Relaxed crystal structures

SrMgSn3 (I4mm), relaxed in r2SCAN:
{"group": "I4mm", "cell": {"a": 5.243, "c": 10.977}, "sites": [["Sr", "2a", 0, 0, 0], ["Mg", "2a", 0, 0, 0.6426], ["Sn", "2a", 0, 0, 0.3884], ["Sn", "4b", 0, 0.5, 0.2565]]}

SrMgGa3 (I-4m2), relaxed in r2SCAN:
{"group": "I-4m2", "cell": {"a": 4.389, "c": 11.425}, "sites": [["Sr", "2a", 0, 0, 0], ["Mg", "2c", 0, 0.5, 0.25], ["Ga", "2d", 0, 0.5, 0.75], ["Ga", "4e", 0, 0, 0.3891]]}

SrMgCd3 (I-4m2), relaxed in r2SCAN:
{"group": "I-4m2", "cell": {"a": 4.603, "c": 12.706}, "sites": [["Sr", "2a", 0, 0, 0], ["Mg", "2c", 0, 0.5, 0.25], ["Cd", "2d", 0, 0.5, 0.75], ["Cd", "4e", 0, 0, 0.3895]]}

SrMg3Tl (I4mm), relaxed in r2SCAN:
{"group": "I4mm", "cell": {"a": 4.669, "c": 13.242}, "sites": [["Sr", "2a", 0, 0, 0], ["Tl", "2a", 0, 0, 0.5982], ["Mg", "2a", 0, 0, 0.3836], ["Mg", "4b", 0, 0.5, 0.2358]]}

SrMg3Tl (P4/nmm), relaxed in r2SCAN:
{"group": "P4/nmm", "origin": 2, "cell": {"a": 4.883, "c": 11.53}, "sites": [["Sr", "2c", 0.25, 0.25, 0.611], ["Tl", "2c", 0.25, 0.25, 0.3112], ["Mg", "2c", 0.25, 0.25, 0.0016], ["Mg", "4f", 0.75, 0.25, 0.1632]]}

SrMg3Tl (P4/nmm), relaxed in PBEsol:
{"group": "P4/nmm", "origin": 2, "cell": {"a": 4.809, "c": 11.694}, "sites": [["Sr", "2c", 0.25, 0.25, 0.6086], ["Tl", "2c", 0.25, 0.25, 0.3145], ["Mg", "2c", 0.25, 0.25, 0.0003], ["Mg", "4f", 0.75, 0.25, 0.1663]]}

SrMg3Ga (P4/nmm), relaxed in PBEsol:
{"group": "P4/nmm", "origin": 2, "cell": {"a": 4.666, "c": 11.546}, "sites": [["Sr", "2c", 0.25, 0.25, 0.6022], ["Ga", "2c", 0.25, 0.25, 0.3118], ["Mg", "2c", 0.25, 0.25, 0.0021], ["Mg", "4f", 0.75, 0.25, 0.1771]]}

SrMg3Hg (P4/nmm), relaxed in PBEsol:
{"group": "P4/nmm", "origin": 2, "cell": {"a": 4.634, "c": 12.16}, "sites": [["Sr", "2c", 0.25, 0.25, 0.6016], ["Hg", "2c", 0.25, 0.25, 0.3201], ["Mg", "2c", 0.25, 0.25, -0.0008], ["Mg", "4f", 0.75, 0.25, 0.1737]]}

SrMg3Ga (P4/nmm), relaxed in r2SCAN:
{"group": "P4/nmm", "origin": 2, "cell": {"a": 4.716, "c": 11.503}, "sites": [["Sr", "2c", 0.25, 0.25, 0.6038], ["Ga", "2c", 0.25, 0.25, 0.3087], ["Mg", "2c", 0.25, 0.25, 0.0034], ["Mg", "4f", 0.75, 0.25, 0.1748]]}

SrMg3Hg (P4/nmm), relaxed in r2SCAN:
{"group": "P4/nmm", "origin": 2, "cell": {"a": 4.696, "c": 12.048}, "sites": [["Sr", "2c", 0.25, 0.25, 0.6038], ["Hg", "2c", 0.25, 0.25, 0.3172], ["Mg", "2c", 0.25, 0.25, 0.0009], ["Mg", "4f", 0.75, 0.25, 0.1706]]}
